Relaxed structures from a DFT study of the reaction ZnEt2 → ZnEt* + Et* (dissociative adsorption) on bare Cu(111)

They can include metastable forms and reference structures, such as a clean host or a free molecule. Learned potentials proposed many of the starting structures, and made any amorphous part.

A slab (C4Cu64H10Zn), relaxed in r2SCAN+rVV10 with the first 32 atoms held:
79
Lattice="10.07 0 0 -5.035 8.7209 0 0 0 25" pbc="T T F"
Cu 0 1.454 6
Cu 2.518 1.454 6
Cu 5.035 1.454 6
Cu 7.553 1.454 6
Cu -1.259 3.634 6
Cu 1.259 3.634 6
Cu 3.776 3.634 6
Cu 6.294 3.634 6
Cu -2.517 5.814 6
Cu 0 5.814 6
Cu 2.517 5.814 6
Cu 5.035 5.814 6
Cu -3.776 7.994 6
Cu -1.259 7.994 6
Cu 1.259 7.994 6
Cu 3.776 7.994 6
Cu 1.259 0.727 8.056
Cu 3.776 0.727 8.056
Cu 6.294 0.727 8.056
Cu 8.811 0.727 8.056
Cu 0 2.907 8.056
Cu 2.517 2.907 8.056
Cu 5.035 2.907 8.056
Cu 7.552 2.907 8.056
Cu -1.259 5.087 8.056
Cu 1.259 5.087 8.056
Cu 3.776 5.087 8.056
Cu 6.294 5.087 8.056
Cu -2.518 7.267 8.056
Cu 0 7.267 8.056
Cu 2.518 7.267 8.056
Cu 5.035 7.267 8.056
Cu 2.509 0.006 10.097
Cu 5.029 0.006 10.105
Cu 7.543 0.007 10.098
Cu 10.06 0.006 10.098
Cu 1.247 2.186 10.095
Cu 3.771 2.181 10.106
Cu 6.28 2.19 10.121
Cu 8.799 2.183 10.098
Cu -0.004 4.363 10.094
Cu 2.514 4.362 10.099
Cu 5.033 4.363 10.115
Cu 7.541 4.361 10.108
Cu -1.26 6.54 10.085
Cu 1.254 6.542 10.094
Cu 3.765 6.548 10.095
Cu 6.285 6.544 10.098
Cu -0.014 1.458 12.139
Cu 2.488 1.458 12.123
Cu 7.543 1.46 12.145
Cu -1.244 3.635 12.121
Cu 1.257 3.638 12.138
Cu 3.769 3.634 12.145
Cu -2.516 5.838 12.112
Cu -0.002 5.815 12.129
Cu 2.513 5.812 12.135
Cu 5.015 5.84 12.124
Cu -3.792 8.004 12.135
Cu -1.279 7.981 12.114
Cu 1.262 7.981 12.125
Cu 3.765 8.005 12.137
Cu 5.009 1.434 12.162
Cu 6.3 3.661 12.185
Zn 5.651 2.527 14.283
H 7.217 4.739 14.29
H 4.065 0.374 14.373
H 4.874 5.615 14.707
H 1.368 8.16 14.685
C 6.516 4.199 14.939
C 4.8 0.882 15.007
C 5.47 5.155 15.505
C 0.811 8.615 15.514
H 7.146 3.77 15.733
H 4.216 1.31 15.835
H 5.932 5.972 16.069
H 0.354 7.795 16.078
H 6.585 0.369 16.165
H 4.766 4.651 16.172

A slab (C4Cu64H10Zn), relaxed in r2SCAN+rVV10 with the first 32 atoms held:
79
Lattice="10.07 0 0 -5.035 8.7209 0 0 0 25" pbc="T T F"
Cu 0 1.454 6
Cu 2.518 1.454 6
Cu 5.035 1.454 6
Cu 7.553 1.454 6
Cu -1.259 3.634 6
Cu 1.259 3.634 6
Cu 3.776 3.634 6
Cu 6.294 3.634 6
Cu -2.517 5.814 6
Cu 0 5.814 6
Cu 2.517 5.814 6
Cu 5.035 5.814 6
Cu -3.776 7.994 6
Cu -1.259 7.994 6
Cu 1.259 7.994 6
Cu 3.776 7.994 6
Cu 1.259 0.727 8.056
Cu 3.776 0.727 8.056
Cu 6.294 0.727 8.056
Cu 8.811 0.727 8.056
Cu 0 2.907 8.056
Cu 2.517 2.907 8.056
Cu 5.035 2.907 8.056
Cu 7.552 2.907 8.056
Cu -1.259 5.087 8.056
Cu 1.259 5.087 8.056
Cu 3.776 5.087 8.056
Cu 6.294 5.087 8.056
Cu -2.518 7.267 8.056
Cu 0 7.267 8.056
Cu 2.518 7.267 8.056
Cu 5.035 7.267 8.056
Cu 2.511 0.001 10.092
Cu 5.034 0.005 10.092
Cu 7.546 0.006 10.094
Cu 10.057 0.004 10.097
Cu 1.244 2.182 10.098
Cu 3.771 2.184 10.098
Cu 6.289 2.213 10.136
Cu 8.8 2.183 10.066
Cu -0.01 4.363 10.095
Cu 2.508 4.364 10.106
Cu 5.03 4.363 10.111
Cu 7.537 4.354 10.111
Cu -1.265 6.542 10.092
Cu 1.253 6.549 10.092
Cu 3.787 6.533 10.136
Cu 6.276 6.535 10.11
Cu 2.501 1.449 12.128
Cu 5.022 1.438 12.119
Cu -0.013 1.452 12.132
Cu 7.542 1.463 12.138
Cu -1.258 3.627 12.128
Cu 3.736 3.62 12.12
Cu -2.488 5.839 12.106
Cu -0.007 5.817 12.135
Cu 2.483 5.822 12.13
Cu -3.786 8.007 12.118
Cu -1.265 8 12.132
Cu 1.251 8.001 12.137
Cu 3.764 8 12.15
Cu 1.239 3.634 12.152
Cu 5.024 5.79 12.225
Cu 6.262 3.678 12.28
C 5.633 4.662 14.039
Zn 8.822 2.15 14.139
H 5.231 5.683 14.205
H 6.66 4.736 14.415
H 3.777 3.618 14.562
H 5.234 2.672 14.849
C 4.822 3.683 14.889
H 4.811 3.999 15.939
C -1.217 2.259 16.093
H -1.073 4.439 16.214
H -0.187 2.028 16.382
H 7.367 3.815 16.441
H 8.224 1.454 16.484
C -1.649 3.616 16.645
H -1.519 3.668 17.732

A slab (C4Cu64H10Zn), relaxed in r2SCAN+rVV10 with the first 32 atoms held:
79
Lattice="10.07 0 0 -5.035 8.7209 0 0 0 25" pbc="T T F"
Cu 0 1.454 6
Cu 2.518 1.454 6
Cu 5.035 1.454 6
Cu 7.552 1.454 6
Cu -1.259 3.634 6
Cu 1.259 3.634 6
Cu 3.776 3.634 6
Cu 6.294 3.634 6
Cu -2.518 5.814 6
Cu 0 5.814 6
Cu 2.518 5.814 6
Cu 5.035 5.814 6
Cu -3.776 7.994 6
Cu -1.259 7.994 6
Cu 1.259 7.994 6
Cu 3.776 7.994 6
Cu 1.259 0.727 8.056
Cu 3.776 0.727 8.056
Cu 6.294 0.727 8.056
Cu 8.811 0.727 8.056
Cu 0 2.907 8.056
Cu 2.518 2.907 8.056
Cu 5.035 2.907 8.056
Cu 7.552 2.907 8.056
Cu -1.259 5.087 8.056
Cu 1.259 5.087 8.056
Cu 3.776 5.087 8.056
Cu 6.294 5.087 8.056
Cu -2.518 7.267 8.056
Cu 0 7.267 8.056
Cu 2.518 7.267 8.056
Cu 5.035 7.267 8.056
Cu 2.511 0.004 10.093
Cu 5.03 0.003 10.089
Cu 7.547 0.006 10.093
Cu 10.062 0.005 10.096
Cu 1.247 2.184 10.099
Cu 3.769 2.2 10.118
Cu 6.291 2.2 10.121
Cu 8.807 2.183 10.068
Cu -0.008 4.364 10.093
Cu 2.516 4.359 10.118
Cu 5.03 4.359 10.106
Cu 7.538 4.357 10.113
Cu -1.265 6.545 10.091
Cu 1.251 6.546 10.092
Cu 3.782 6.536 10.125
Cu 6.272 6.533 10.12
Cu 5.028 1.428 12.11
Cu -0.007 1.452 12.133
Cu 2.505 1.456 12.129
Cu 7.553 1.456 12.141
Cu -1.261 3.635 12.132
Cu 1.237 3.634 12.148
Cu -2.493 5.835 12.117
Cu -0.012 5.82 12.137
Cu 2.469 5.839 12.121
Cu -3.786 7.995 12.121
Cu -1.268 8.002 12.134
Cu 1.25 8.003 12.135
Cu 3.768 8 12.139
Cu 3.761 3.655 12.193
Cu 6.292 3.652 12.21
Cu 5.023 5.769 12.222
C 4.992 4.397 13.935
Zn -1.22 2.174 14.138
H 4.125 3.756 14.191
H 5.858 3.762 14.2
H 4.108 6.233 14.75
H 5.87 6.226 14.767
C 4.985 5.598 14.894
H 4.976 5.245 15.932
C -1.324 2.359 16.083
H -2.394 4.263 16.084
H 6.63 2.857 16.252
H -0.357 2.755 16.41
H 8.646 1.359 16.513
C 7.604 3.267 16.531
H 7.594 3.403 17.618

A slab (C4Cu64H10Zn), relaxed in r2SCAN+rVV10 with the first 32 atoms held:
79
Lattice="10.07 0 0 -5.035 8.7209 0 0 0 25" pbc="T T F"
Cu 0 1.454 6
Cu 2.518 1.454 6
Cu 5.035 1.454 6
Cu 7.553 1.454 6
Cu -1.259 3.634 6
Cu 1.259 3.634 6
Cu 3.776 3.634 6
Cu 6.294 3.634 6
Cu -2.517 5.814 6
Cu 0 5.814 6
Cu 2.517 5.814 6
Cu 5.035 5.814 6
Cu -3.776 7.994 6
Cu -1.259 7.994 6
Cu 1.259 7.994 6
Cu 3.776 7.994 6
Cu 1.259 0.727 8.056
Cu 3.776 0.727 8.056
Cu 6.294 0.727 8.056
Cu 8.811 0.727 8.056
Cu 0 2.907 8.056
Cu 2.517 2.907 8.056
Cu 5.035 2.907 8.056
Cu 7.552 2.907 8.056
Cu -1.259 5.087 8.056
Cu 1.259 5.087 8.056
Cu 3.776 5.087 8.056
Cu 6.294 5.087 8.056
Cu -2.518 7.267 8.056
Cu 0 7.267 8.056
Cu 2.518 7.267 8.056
Cu 5.035 7.267 8.056
Cu 2.511 0.007 10.097
Cu 5.044 0.002 10.124
Cu 7.549 0.006 10.105
Cu 1.256 2.184 10.093
Cu 3.764 2.182 10.074
Cu 6.295 2.177 10.101
Cu 8.791 2.177 10.12
Cu -0.007 4.364 10.092
Cu 2.512 4.361 10.09
Cu 5.025 4.367 10.075
Cu 7.542 4.367 10.1
Cu -1.268 6.545 10.097
Cu 6.287 6.541 10.106
Cu 1.253 6.561 10.118
Cu 3.77 6.551 10.117
Cu 5.014 8.715 10.12
Cu 0.019 1.474 12.112
Cu 4.99 1.481 12.123
Cu -1.27 3.644 12.133
Cu 1.243 3.639 12.134
Cu 3.759 3.641 12.131
Cu 6.284 3.649 12.125
Cu -2.523 5.821 12.142
Cu -0.01 5.822 12.123
Cu 2.506 5.778 12.117
Cu 5.031 5.807 12.146
Cu -3.781 7.996 12.135
Cu -1.265 7.999 12.126
Cu 2.511 1.459 12.155
Cu 7.526 1.456 12.201
Cu 1.292 8.022 12.22
Cu 3.755 7.987 12.197
C 2.534 8.691 13.937
Zn 4.989 2.955 14.125
H 7.688 1.04 14.194
H 3.522 8.264 14.198
H 0.498 8.507 14.739
H 1.417 7.004 14.782
C 1.496 8.088 14.895
H 1.779 8.298 15.933
H 7.427 2.424 16.023
H 7.11 4.15 15.987
C 5.301 2.927 16.057
H 4.971 1.96 16.446
C 6.762 3.202 16.406
H 4.645 3.688 16.492
H 6.917 3.249 17.49

A slab (C4Cu64H10Zn), relaxed in r2SCAN+rVV10 with the first 32 atoms held:
79
Lattice="10.07 0 0 -5.035 8.7209 0 0 0 25" pbc="T T F"
Cu 0 1.454 6
Cu 2.518 1.454 6
Cu 5.035 1.454 6
Cu 7.553 1.454 6
Cu -1.259 3.634 6
Cu 1.259 3.634 6
Cu 3.776 3.634 6
Cu 6.294 3.634 6
Cu -2.517 5.814 6
Cu 0 5.814 6
Cu 2.517 5.814 6
Cu 5.035 5.814 6
Cu -3.776 7.994 6
Cu -1.259 7.994 6
Cu 1.259 7.994 6
Cu 3.776 7.994 6
Cu 1.259 0.727 8.056
Cu 3.776 0.727 8.056
Cu 6.294 0.727 8.056
Cu 8.811 0.727 8.056
Cu 0 2.907 8.056
Cu 2.517 2.907 8.056
Cu 5.035 2.907 8.056
Cu 7.552 2.907 8.056
Cu -1.259 5.087 8.056
Cu 1.259 5.087 8.056
Cu 3.776 5.087 8.056
Cu 6.294 5.087 8.056
Cu -2.518 7.267 8.056
Cu 0 7.267 8.056
Cu 2.518 7.267 8.056
Cu 5.035 7.267 8.056
Cu 2.507 0.006 10.103
Cu 5.027 0.001 10.094
Cu 7.547 0.024 10.133
Cu 1.257 2.191 10.097
Cu 3.767 2.192 10.096
Cu 6.287 2.186 10.108
Cu 8.803 2.187 10.111
Cu -0.024 4.354 10.132
Cu 2.511 4.367 10.072
Cu 5.058 4.351 10.123
Cu 7.545 4.365 10.109
Cu -1.264 6.548 10.094
Cu 1.256 6.543 10.087
Cu 3.77 6.544 10.072
Cu 6.277 6.542 10.1
Cu 5.024 8.718 10.098
Cu 0.021 1.443 12.101
Cu 4.993 1.444 12.11
Cu 2.508 1.464 12.145
Cu 1.262 3.645 12.141
Cu 3.771 3.641 12.128
Cu -0.011 5.832 12.129
Cu 2.499 5.83 12.103
Cu -2.532 5.857 12.11
Cu -3.789 8 12.145
Cu -1.273 8.003 12.142
Cu 1.238 7.997 12.13
Cu 3.769 7.987 12.147
Cu 7.529 1.458 12.197
Cu 6.321 3.62 12.241
Cu -1.275 3.655 12.2
Cu 5.019 5.818 12.151
C 7.612 2.878 13.935
Zn 3.648 5.143 14.123
H 7.736 1.803 14.178
H -1.461 3.298 14.18
H 5.61 3.03 14.811
H 6.512 4.547 14.827
C 6.606 3.463 14.933
H 1.689 3.426 15.683
H 3.24 2.618 15.818
H 6.928 3.259 15.961
C 3.358 4.792 16.026
C 2.649 3.451 16.208
H 2.756 5.614 16.426
H 4.319 4.81 16.547
H 2.445 3.237 17.263

A slab (C4Cu64H10Zn), relaxed in r2SCAN+rVV10 with the first 32 atoms held:
79
Lattice="10.07 0 0 -5.035 8.7209 0 0 0 25" pbc="T T F"
Cu 0 1.454 6
Cu 2.518 1.454 6
Cu 5.035 1.454 6
Cu 7.553 1.454 6
Cu -1.259 3.634 6
Cu 1.259 3.634 6
Cu 3.776 3.634 6
Cu 6.294 3.634 6
Cu -2.517 5.814 6
Cu 0 5.814 6
Cu 2.517 5.814 6
Cu 5.035 5.814 6
Cu -3.776 7.994 6
Cu -1.259 7.994 6
Cu 1.259 7.994 6
Cu 3.776 7.994 6
Cu 1.259 0.727 8.056
Cu 3.776 0.727 8.056
Cu 6.294 0.727 8.056
Cu 8.811 0.727 8.056
Cu 0 2.907 8.056
Cu 2.517 2.907 8.056
Cu 5.035 2.907 8.056
Cu 7.552 2.907 8.056
Cu -1.259 5.087 8.056
Cu 1.259 5.087 8.056
Cu 3.776 5.087 8.056
Cu 6.294 5.087 8.056
Cu -2.518 7.267 8.056
Cu 0 7.267 8.056
Cu 2.518 7.267 8.056
Cu 5.035 7.267 8.056
Cu 2.508 0.005 10.102
Cu 5.027 0 10.094
Cu 7.547 0.024 10.131
Cu 1.256 2.191 10.096
Cu 3.767 2.192 10.095
Cu 6.287 2.186 10.11
Cu 8.802 2.187 10.112
Cu 5.058 4.349 10.122
Cu -0.024 4.354 10.133
Cu 2.511 4.366 10.072
Cu 7.545 4.364 10.11
Cu -1.264 6.546 10.095
Cu 1.256 6.542 10.088
Cu 3.77 6.544 10.072
Cu 6.277 6.541 10.1
Cu 5.025 8.718 10.097
Cu 0.019 1.444 12.101
Cu 4.993 1.442 12.108
Cu 2.507 1.462 12.142
Cu 1.261 3.644 12.142
Cu 3.771 3.638 12.131
Cu -0.009 5.831 12.132
Cu 2.501 5.826 12.104
Cu 5.022 5.814 12.145
Cu -2.531 5.856 12.111
Cu -3.79 7.998 12.143
Cu -1.273 8.002 12.141
Cu 1.239 7.995 12.128
Cu 3.769 7.988 12.142
Cu 7.528 1.457 12.198
Cu 6.32 3.619 12.247
Cu -1.275 3.656 12.202
C 7.592 2.883 13.94
Zn 3.669 5.115 14.12
H 7.735 1.808 14.171
H -1.492 3.321 14.191
H 5.584 2.98 14.81
C 6.57 3.433 14.944
H 6.453 4.517 14.855
H 1.229 4.782 15.932
H 6.89 3.22 15.97
C 3.386 5.104 16.056
H 1.687 6.474 16.052
H 3.64 4.104 16.421
C 1.943 5.469 16.397
H 4.093 5.803 16.514
H 1.763 5.442 17.477

A slab (C4Cu64H10Zn), relaxed in r2SCAN+rVV10 with the first 32 atoms held:
79
Lattice="10.07 0 0 -5.035 8.7209 0 0 0 25" pbc="T T F"
Cu 0 1.454 6
Cu 2.518 1.454 6
Cu 5.035 1.454 6
Cu 7.552 1.454 6
Cu -1.259 3.634 6
Cu 1.259 3.634 6
Cu 3.776 3.634 6
Cu 6.294 3.634 6
Cu -2.518 5.814 6
Cu 0 5.814 6
Cu 2.518 5.814 6
Cu 5.035 5.814 6
Cu -3.776 7.994 6
Cu -1.259 7.994 6
Cu 1.259 7.994 6
Cu 3.776 7.994 6
Cu 1.259 0.727 8.056
Cu 3.776 0.727 8.056
Cu 6.294 0.727 8.056
Cu 8.811 0.727 8.056
Cu 0 2.907 8.056
Cu 2.518 2.907 8.056
Cu 5.035 2.907 8.056
Cu 7.552 2.907 8.056
Cu -1.259 5.087 8.056
Cu 1.259 5.087 8.056
Cu 3.776 5.087 8.056
Cu 6.294 5.087 8.056
Cu -2.518 7.267 8.056
Cu 0 7.267 8.056
Cu 2.518 7.267 8.056
Cu 5.035 7.267 8.056
Cu -0.006 0.022 10.119
Cu 2.513 0.005 10.1
Cu 5.022 0.004 10.098
Cu 7.544 0.021 10.118
Cu 1.245 2.181 10.112
Cu 3.768 2.185 10.06
Cu 6.291 2.183 10.115
Cu 8.804 2.182 10.102
Cu -2.512 4.353 10.126
Cu -0.019 4.354 10.125
Cu 2.509 4.365 10.088
Cu 5.027 4.365 10.091
Cu -1.268 6.548 10.102
Cu 1.251 6.546 10.091
Cu 3.77 6.543 10.089
Cu 6.286 6.545 10.091
Cu 2.514 1.457 12.133
Cu 5.017 1.457 12.129
Cu 3.765 3.644 12.127
Cu 1.288 3.657 12.135
Cu 6.247 3.658 12.137
Cu -2.527 5.818 12.127
Cu -0.012 5.82 12.122
Cu 2.506 5.824 12.131
Cu 5.026 5.824 12.136
Cu -3.782 7.997 12.133
Cu 1.244 8 12.129
Cu 3.766 7.969 12.111
Cu -0.007 1.475 12.197
Cu 7.536 1.475 12.191
Cu -1.268 3.591 12.222
Cu -1.27 8 12.153
C -1.23 2.202 13.935
Zn 3.739 2.199 14.129
H -0.398 1.517 14.192
H 7.941 1.612 14.196
H -1.978 4.108 14.733
H -0.221 3.957 14.773
C -1.156 3.404 14.89
H -1.216 3.061 15.929
H 5.672 3.764 15.89
H 6.204 2.089 15.956
C 4.038 2.325 16.058
C 5.463 2.793 16.346
H 3.842 1.346 16.503
H 3.303 3.023 16.47
H 5.651 2.893 17.421
